Relaxed structures: Immm CsO(011) on Pm-3m CsPbF3(100)

7 cells of CsO(011) on 6 of CsPbF3(100), with [01-1] along [010]; the film is strained by −2.4% and −3.9% in the plane and +4.6% along its normal. The learned potential PET-MAD placed the film on the substrate, for up to three pairs of terminations. DFT then relaxed up to 6 Å on each side of the interface, with the rest of the substrate held and the rest of the film rigid, and the same atoms of each slab alone.

The interface (80 Cs, 72 F, 56 O and 24 Pb atoms), relaxed in r2SCAN+rVV10:
232
Lattice="-9.603 0 0 -4.8015 -14.4045 0 0 0 50.4" pbc="T T F"
F -12.029 -12.004 6.598
F -7.227 -12.004 6.598
F -7.227 -7.202 6.598
F -2.426 -7.202 6.598
F -7.227 -2.401 6.598
F -2.426 -2.401 6.598
Cs -14.382 -14.402 6.762
Cs -9.581 -14.402 6.762
Cs -9.581 -9.6 6.762
Cs -4.78 -9.6 6.762
Cs -9.581 -4.799 6.762
Cs -4.78 -4.799 6.762
F -12.058 -14.382 8.789
F -7.257 -14.382 8.789
F -9.546 -12.034 8.784
F -4.745 -12.034 8.784
F -12.058 -9.58 8.789
F -7.257 -9.58 8.789
F -9.546 -7.232 8.784
F -4.745 -7.232 8.784
F -7.257 -4.779 8.789
F -2.455 -4.779 8.789
F -9.546 -2.431 8.784
F -4.745 -2.431 8.784
Pb -11.971 -11.988 8.898
Pb -7.169 -11.988 8.898
Pb -11.971 -7.187 8.898
Pb -7.169 -7.187 8.898
Pb -7.169 -2.385 8.898
Pb -2.368 -2.385 8.898
F -12.004 -12.004 11.438
F -7.202 -12.004 11.438
Cs -9.603 -9.603 11.438
Cs -4.801 -9.603 11.438
F -7.202 -7.202 11.438
F -2.401 -7.202 11.438
Cs -9.603 -4.801 11.438
Cs -4.801 -4.801 11.438
F -7.202 -2.401 11.438
F -2.401 -2.401 11.438
Cs -4.801 0 11.438
Cs 0 0 11.438
Pb -12.004 -12.004 13.839
F -9.603 -12.004 13.839
Pb -7.202 -12.004 13.839
F -4.801 -12.004 13.839
F -12.004 -9.603 13.839
F -7.202 -9.603 13.839
F -9.603 -7.202 13.839
Pb -7.202 -7.202 13.839
F -4.801 -7.202 13.839
Pb -2.401 -7.202 13.839
F -7.202 -4.801 13.839
F -2.401 -4.801 13.839
F -9.603 -2.401 13.839
Pb -7.202 -2.401 13.839
F -4.801 -2.401 13.839
Pb -2.401 -2.401 13.839
F -7.202 0 13.839
F -2.401 0 13.839
F -12.004 -12.004 16.24
F -7.202 -12.004 16.24
Cs -9.603 -9.603 16.24
Cs -4.801 -9.603 16.24
F -7.202 -7.202 16.24
F -2.401 -7.202 16.24
Cs -9.603 -4.801 16.24
Cs -4.801 -4.801 16.24
F -7.202 -2.401 16.24
F -2.401 -2.401 16.24
Cs -4.801 0 16.24
Cs 0 0 16.24
Pb -12.004 -12.004 18.64
F -9.603 -12.004 18.64
Pb -7.202 -12.004 18.64
F -4.801 -12.004 18.64
F -12.004 -9.603 18.64
F -7.202 -9.603 18.64
F -9.603 -7.202 18.64
Pb -7.202 -7.202 18.64
F -4.801 -7.202 18.64
Pb -2.401 -7.202 18.64
F -7.202 -4.801 18.64
F -2.401 -4.801 18.64
F -9.603 -2.401 18.64
Pb -7.202 -2.401 18.64
F -4.801 -2.401 18.64
Pb -2.401 -2.401 18.64
F -7.202 0 18.64
F -2.401 0 18.64
Cs -4.845 -14.401 20.93
Cs -4.826 -9.624 20.947
Cs -9.519 -14.401 20.997
Cs -9.542 -9.625 20.99
Cs -9.617 -4.784 20.958
Cs -4.752 -4.785 20.989
F -12.139 -11.979 21.101
F -7.145 -12.024 21.102
F -7.19 -7.277 21.119
F -2.411 -7.122 21.117
F -7.317 -2.443 21.105
F -2.347 -2.371 21.109
F -12.037 -14.4 22.848
F -9.735 -12.012 22.875
F -12.005 -9.643 22.893
F -9.642 -7.183 22.941
F -7.188 -4.757 22.924
F -4.917 -2.392 22.886
F -4.882 -12.014 23.023
F -7.101 -9.558 23.042
F -4.837 -7.234 22.96
F -2.316 -4.853 23.033
F -9.675 -2.382 23.018
F -2.25 -0.006 23.071
Pb -12.009 -11.996 23.288
Pb -11.971 -7.178 23.34
Pb -7.2 -2.412 23.296
Pb -7.166 -7.234 23.358
Pb -2.356 -2.368 23.446
Pb -7.157 -12.026 23.456
Cs -14.278 -14.377 25.309
Cs -4.735 -9.902 25.409
Cs -9.558 -4.384 25.46
Cs -4.845 -5.822 25.714
Cs -9.671 -8.398 25.783
Cs -9.767 -12.338 25.975
Cs -4.955 -1.882 25.951
O -6.732 -12.201 26.055
O -1.939 -2.087 26.098
O -6.783 -8.04 26.385
O -11.591 -6.208 26.447
O -11.619 -10.256 26.618
O -6.809 -3.988 26.594
O -11.649 -14.326 26.662
O -5.649 -12.213 27.073
O -0.858 -2.072 27.119
O -5.713 -8.047 27.421
O -10.532 -6.204 27.496
O -10.614 -10.271 27.72
O -5.795 -3.975 27.688
O -10.659 -14.324 27.778
Cs -7.385 -14.333 28.002
Cs -7.484 -10.218 28.129
Cs -2.725 -4.038 28.171
Cs -12.642 -12.26 28.306
Cs -2.918 -8.152 28.31
Cs -7.681 -6.103 28.295
Cs -7.825 -1.999 28.31
Cs -10.471 -14.334 30.79
Cs -5.669 -12.276 30.79
Cs -10.471 -10.218 30.79
Cs -5.669 -8.16 30.79
Cs -10.471 -6.102 30.79
Cs -5.669 -4.045 30.79
Cs -0.868 -1.987 30.79
O -7.564 -14.309 31.517
O -12.365 -12.251 31.517
O -7.564 -10.193 31.517
O -2.762 -8.135 31.517
O -7.564 -6.077 31.517
O -2.762 -4.02 31.517
O -7.564 -1.962 31.517
O -6.555 -14.316 32.634
O -11.357 -12.258 32.634
O -6.555 -10.2 32.634
O -11.357 -8.143 32.634
O -6.555 -6.085 32.634
O -1.754 -4.027 32.634
O -6.555 -1.969 32.634
Cs -13.254 -14.301 33.361
Cs -8.453 -12.243 33.361
Cs -3.651 -10.185 33.361
Cs -8.453 -8.128 33.361
Cs -3.651 -6.07 33.361
Cs -8.453 -4.012 33.361
Cs -3.651 -1.954 33.361
Cs -6.427 -14.334 35.869
Cs -11.228 -12.276 35.869
Cs -6.427 -10.218 35.869
Cs -11.228 -8.16 35.869
Cs -6.427 -6.102 35.869
Cs -1.625 -4.045 35.869
Cs -6.427 -1.987 35.869
O -13.123 -14.309 36.596
O -8.321 -12.251 36.596
O -3.52 -10.193 36.596
O -8.321 -8.135 36.596
O -3.52 -6.077 36.596
O -8.321 -4.02 36.596
O -3.52 -1.962 36.596
O -12.114 -14.316 37.714
O -7.313 -12.258 37.714
O -12.114 -10.2 37.714
O -7.313 -8.143 37.714
O -2.511 -6.085 37.714
O -7.313 -4.027 37.714
O -2.511 -1.969 37.714
Cs -9.21 -14.301 38.441
Cs -4.409 -12.243 38.441
Cs -9.21 -10.185 38.441
Cs -4.409 -8.128 38.441
Cs -9.21 -6.07 38.441
Cs -4.409 -4.012 38.441
Cs -9.21 -1.954 38.441
Cs -11.985 -14.326 40.968
Cs -7.184 -12.269 40.968
Cs -11.985 -10.211 40.968
Cs -7.184 -8.153 40.968
Cs -2.382 -6.095 40.968
Cs -7.184 -4.038 40.968
Cs -2.382 -1.98 40.968
O -9.109 -14.329 41.702
O -4.308 -12.271 41.702
O -9.109 -10.214 41.702
O -4.308 -8.156 41.702
O -9.109 -6.098 41.702
O -4.308 -4.04 41.702
O -9.109 -1.983 41.702
O -8.059 -14.326 42.778
O -12.86 -12.268 42.778
O -8.059 -10.21 42.778
O -3.257 -8.153 42.778
O -8.059 -6.095 42.778
O -3.257 -4.037 42.778
O -8.059 -1.979 42.778
Cs -5.119 -14.325 43.601
Cs -9.921 -12.267 43.601
Cs -5.119 -10.209 43.601
Cs -9.921 -8.152 43.601
Cs -5.119 -6.094 43.601
Cs -9.921 -4.036 43.601
Cs -5.119 -1.978 43.601

The strained slab of Immm CsO(011) alone (56 Cs and 56 O atoms), relaxed in r2SCAN+rVV10:
112
Lattice="-9.603 0 0 -4.8015 -14.4045 0 0 0 32" pbc="T T F"
Cs -4.865 -14.337 7.045
Cs -9.666 -12.281 7.043
Cs -4.863 -10.224 7.039
Cs -9.665 -8.164 7.039
Cs -4.864 -6.104 7.041
Cs -9.665 -4.047 7.044
Cs -4.864 -1.99 7.048
O -6.757 -12.278 7.848
O -11.557 -10.22 7.845
O -6.754 -8.164 7.843
O -11.556 -6.105 7.846
O -6.757 -4.048 7.85
O -11.56 -14.336 7.851
O -1.956 -1.99 7.851
O -10.472 -14.335 8.878
O -5.669 -12.277 8.874
O -10.469 -10.22 8.871
O -5.665 -8.164 8.869
O -10.468 -6.106 8.872
O -5.669 -4.049 8.876
O -0.868 -1.99 8.877
Cs -7.598 -14.332 9.663
Cs -12.4 -12.273 9.661
Cs -7.598 -10.216 9.659
Cs -2.796 -8.161 9.659
Cs -7.597 -6.108 9.66
Cs -2.796 -4.049 9.662
Cs -7.599 -1.989 9.663
Cs -10.379 -14.322 12.181
Cs -5.577 -12.264 12.181
Cs -10.379 -10.206 12.181
Cs -5.577 -8.148 12.181
Cs -10.379 -6.09 12.181
Cs -5.577 -4.033 12.181
Cs -0.776 -1.975 12.181
O -7.472 -14.296 12.908
O -12.273 -12.239 12.908
O -7.472 -10.181 12.908
O -12.273 -8.123 12.908
O -7.472 -6.065 12.908
O -2.67 -4.008 12.908
O -7.472 -1.95 12.908
O -6.463 -14.304 14.025
O -11.265 -12.246 14.025
O -6.463 -10.188 14.025
O -11.265 -8.131 14.025
O -6.463 -6.073 14.025
O -1.662 -4.015 14.025
O -6.463 -1.957 14.025
Cs -13.162 -14.289 14.752
Cs -8.361 -12.231 14.752
Cs -3.559 -10.173 14.752
Cs -8.361 -8.116 14.752
Cs -3.559 -6.058 14.752
Cs -8.361 -4 14.752
Cs -3.559 -1.942 14.752
Cs -6.335 -14.322 17.26
Cs -11.136 -12.264 17.26
Cs -6.335 -10.206 17.26
Cs -11.136 -8.148 17.26
Cs -6.335 -6.09 17.26
Cs -1.533 -4.033 17.26
Cs -6.335 -1.975 17.26
O -13.031 -14.296 17.987
O -8.229 -12.239 17.987
O -3.428 -10.181 17.987
O -8.229 -8.123 17.987
O -3.428 -6.065 17.987
O -8.229 -4.008 17.987
O -3.428 -1.95 17.987
O -12.022 -14.304 19.105
O -7.221 -12.246 19.105
O -12.022 -10.188 19.105
O -7.221 -8.131 19.105
O -2.42 -6.073 19.105
O -7.221 -4.015 19.105
O -2.42 -1.957 19.105
Cs -9.118 -14.289 19.831
Cs -4.317 -12.231 19.831
Cs -9.118 -10.173 19.831
Cs -4.317 -8.116 19.831
Cs -9.118 -6.058 19.831
Cs -4.317 -4 19.831
Cs -9.118 -1.942 19.831
Cs -11.893 -14.315 22.359
Cs -7.092 -12.257 22.359
Cs -11.893 -10.199 22.359
Cs -7.092 -8.141 22.359
Cs -2.29 -6.083 22.359
Cs -7.092 -4.026 22.359
Cs -2.29 -1.968 22.359
O -9.017 -14.317 23.093
O -4.216 -12.259 23.093
O -9.017 -10.202 23.093
O -4.216 -8.144 23.093
O -9.017 -6.086 23.093
O -4.216 -4.028 23.093
O -9.017 -1.971 23.093
O -7.967 -14.314 24.169
O -12.768 -12.256 24.169
O -7.967 -10.198 24.169
O -3.165 -8.141 24.169
O -7.967 -6.083 24.169
O -3.165 -4.025 24.169
O -7.967 -1.967 24.169
Cs -5.027 -14.313 24.992
Cs -9.829 -12.255 24.992
Cs -5.027 -10.197 24.992
Cs -9.829 -8.139 24.992
Cs -5.027 -6.082 24.992
Cs -9.829 -4.024 24.992
Cs -5.027 -1.966 24.992

The interface (80 Cs, 72 F, 56 O and 24 Pb atoms), relaxed in r2SCAN+rVV10:
232
Lattice="-9.603 0 0 -4.8015 -14.4045 0 0 0 50.4" pbc="T T F"
Pb -12.014 -12.005 6.502
Pb -7.212 -12.005 6.502
Pb -7.212 -7.204 6.502
Pb -2.411 -7.204 6.502
Pb -7.212 -2.403 6.502
Pb -2.411 -2.403 6.502
F -12.015 -14.402 6.911
F -7.214 -14.402 6.911
F -9.604 -12.005 6.912
F -4.802 -12.005 6.912
F -12.015 -9.6 6.911
F -7.214 -9.6 6.911
F -9.604 -7.203 6.912
F -4.802 -7.203 6.912
F -7.214 -4.799 6.911
F -2.412 -4.799 6.911
F -9.604 -2.402 6.912
F -4.803 -2.402 6.912
F -12.007 -12.005 8.71
F -7.206 -12.005 8.71
F -7.206 -7.204 8.71
F -2.404 -7.204 8.71
F -7.206 -2.402 8.71
F -2.404 -2.402 8.71
Cs -9.608 -9.604 8.85
Cs -4.807 -9.604 8.85
Cs -9.608 -4.802 8.85
Cs -4.807 -4.802 8.85
Cs -4.807 -0.001 8.85
Cs -0.005 -0.001 8.85
Pb -12.004 -12.004 11.2
F -9.603 -12.004 11.2
Pb -7.202 -12.004 11.2
F -4.801 -12.004 11.2
F -12.004 -9.603 11.2
F -7.202 -9.603 11.2
F -9.603 -7.202 11.2
Pb -7.202 -7.202 11.2
F -4.801 -7.202 11.2
Pb -2.401 -7.202 11.2
F -7.202 -4.801 11.2
F -2.401 -4.801 11.2
F -9.603 -2.401 11.2
Pb -7.202 -2.401 11.2
F -4.801 -2.401 11.2
Pb -2.401 -2.401 11.2
F -7.202 0 11.2
F -2.401 0 11.2
F -12.004 -12.004 13.601
F -7.202 -12.004 13.601
Cs -9.603 -9.603 13.601
Cs -4.801 -9.603 13.601
F -7.202 -7.202 13.601
F -2.401 -7.202 13.601
Cs -9.603 -4.801 13.601
Cs -4.801 -4.801 13.601
F -7.202 -2.401 13.601
F -2.401 -2.401 13.601
Cs -4.801 0 13.601
Cs 0 0 13.601
Pb -12.004 -12.004 16.001
F -9.603 -12.004 16.001
Pb -7.202 -12.004 16.001
F -4.801 -12.004 16.001
F -12.004 -9.603 16.001
F -7.202 -9.603 16.001
F -9.603 -7.202 16.001
Pb -7.202 -7.202 16.001
F -4.801 -7.202 16.001
Pb -2.401 -7.202 16.001
F -7.202 -4.801 16.001
F -2.401 -4.801 16.001
F -9.603 -2.401 16.001
Pb -7.202 -2.401 16.001
F -4.801 -2.401 16.001
Pb -2.401 -2.401 16.001
F -7.202 0 16.001
F -2.401 0 16.001
F -12.004 -12.004 18.402
F -7.202 -12.004 18.402
Cs -9.603 -9.603 18.402
Cs -4.801 -9.603 18.402
F -7.202 -7.202 18.402
F -2.401 -7.202 18.402
Cs -9.603 -4.801 18.402
Cs -4.801 -4.801 18.402
F -7.202 -2.401 18.402
F -2.401 -2.401 18.402
Cs -4.801 0 18.402
Cs 0 0 18.402
F -11.924 -14.13 20.626
F -7.309 -9.468 20.736
F -2.685 -4.808 20.692
F -4.825 -12.14 20.829
F -9.541 -2.505 20.776
Pb -7.17 -2.271 20.838
F -7.335 -14.354 20.906
Pb -7.228 -11.984 20.88
Pb -12.023 -11.828 20.877
Pb -7.05 -7.136 20.89
Pb -2.383 -2.413 20.894
F -9.648 -12.021 21.032
Pb -11.871 -7.183 21.015
F -4.599 -7.447 21.086
F -4.75 -2.381 21.115
F -9.381 -7.044 21.162
F -7.109 -4.606 21.193
F -11.897 -9.417 21.957
Cs -4.803 -14.399 23.038
Cs -9.76 -14.332 23
F -12.146 -12.507 23.039
Cs -4.715 -4.833 23.032
F -7.381 -2.003 23.123
F -7.068 -12.012 23.22
Cs -4.894 -9.792 23.186
Cs -9.314 -9.416 23.182
F -6.968 -7.578 23.157
F -2.251 -6.454 23.185
Cs -9.499 -4.556 23.164
F -2.183 -2.514 23.233
Cs -12.117 -8.266 25.769
Cs -12.098 -12.513 25.928
Cs -7.282 -6.455 25.872
Cs -2.503 -4.23 25.92
Cs -2.533 -0.251 25.922
Cs -7.305 -10.662 25.974
Cs -7.289 -2.238 25.973
O -4.438 -10.402 26.547
O -9.247 -8.514 26.545
O -4.461 -6.312 26.645
O -9.237 -4.354 26.588
O -9.274 -12.618 26.732
O -4.465 -2.246 26.739
O -9.299 -0.172 26.666
O -12.981 -10.38 27.602
O -8.214 -8.491 27.628
O -3.386 -6.338 27.682
O -8.209 -4.367 27.674
O -8.248 -0.169 27.73
O -8.21 -12.616 27.78
O -3.391 -2.245 27.774
Cs -10.146 -10.48 28.447
Cs -5.298 -8.406 28.428
Cs -10.102 -6.417 28.411
Cs -5.276 -12.49 28.459
Cs -5.324 -4.323 28.491
Cs -10.096 -2.283 28.465
Cs -5.341 -0.217 28.534
Cs -8.107 -12.546 30.977
Cs -12.909 -10.489 30.977
Cs -8.107 -8.431 30.977
Cs -3.306 -6.373 30.977
Cs -8.107 -4.315 30.977
Cs -3.306 -2.258 30.977
Cs -8.107 -0.2 30.977
O -5.201 -12.521 31.704
O -10.002 -10.464 31.704
O -5.201 -8.406 31.704
O -10.002 -6.348 31.704
O -5.201 -4.29 31.704
O -10.002 -2.232 31.704
O -5.201 -0.175 31.704
O -4.192 -12.529 32.822
O -8.994 -10.471 32.822
O -4.192 -8.414 32.822
O -8.994 -6.356 32.822
O -4.192 -4.298 32.822
O -8.994 -2.24 32.822
O -4.192 -0.182 32.822
Cs -10.891 -12.514 33.549
Cs -6.09 -10.456 33.549
Cs -10.891 -8.398 33.549
Cs -6.09 -6.34 33.549
Cs -10.891 -4.283 33.549
Cs -6.09 -2.225 33.549
Cs -1.288 -0.167 33.549
Cs -13.666 -12.546 36.057
Cs -8.865 -10.489 36.057
Cs -4.064 -8.431 36.057
Cs -8.865 -6.373 36.057
Cs -4.064 -4.315 36.057
Cs -8.865 -2.258 36.057
Cs -4.064 -0.2 36.057
O -10.76 -12.521 36.784
O -5.958 -10.464 36.784
O -10.76 -8.406 36.784
O -5.958 -6.348 36.784
O -10.76 -4.29 36.784
O -5.958 -2.232 36.784
O -1.157 -0.175 36.784
O -9.751 -12.529 37.902
O -4.95 -10.471 37.902
O -9.751 -8.414 37.902
O -4.95 -6.356 37.902
O -9.751 -4.298 37.902
O -4.95 -2.24 37.902
O -0.148 -0.182 37.902
Cs -6.847 -12.514 38.628
Cs -11.649 -10.456 38.628
Cs -6.847 -8.398 38.628
Cs -11.649 -6.34 38.628
Cs -6.847 -4.283 38.628
Cs -2.046 -2.225 38.628
Cs -6.847 -0.167 38.628
Cs -9.622 -12.539 41.156
Cs -4.821 -10.482 41.156
Cs -9.622 -8.424 41.156
Cs -4.821 -6.366 41.156
Cs -9.622 -4.308 41.156
Cs -4.821 -2.251 41.156
Cs -9.622 -0.193 41.156
O -6.746 -12.542 41.89
O -11.548 -10.484 41.89
O -6.746 -8.427 41.89
O -11.548 -6.369 41.89
O -6.746 -4.311 41.89
O -1.945 -2.253 41.89
O -6.746 -0.196 41.89
O -5.696 -12.539 42.966
O -10.497 -10.481 42.966
O -5.696 -8.424 42.966
O -10.497 -6.366 42.966
O -5.696 -4.308 42.966
O -0.894 -2.25 42.966
O -5.696 -0.192 42.966
Cs -12.359 -12.538 43.789
Cs -7.558 -10.48 43.789
Cs -12.359 -8.422 43.789
Cs -7.558 -6.364 43.789
Cs -2.756 -4.307 43.789
Cs -7.558 -2.249 43.789
Cs -2.756 -0.191 43.789
